Relaxed crystal structures

Ca3GaN3 (P21/c), relaxed in r2SCAN:
{"group": "P2_1/c", "cell": {"a": 6.94, "b": 6.09, "c": 9.843, "beta": 93.5}, "sites": [["Ca", "4e", 0.6197, 0.2808, 0.0732], ["Ca", "4e", 0.3482, 0.2719, 0.3044], ["Ca", "4e", 0.0846, 0.6511, 0.149], ["Ga", "4e", 0.1639, 0.0987, 0.0594], ["N", "4e", 0.8969, 0.0334, 0.1246], ["N", "4e", 0.3543, 0.9288, 0.1694], ["N", "4e", 0.264, 0.3904, 0.0249]]}
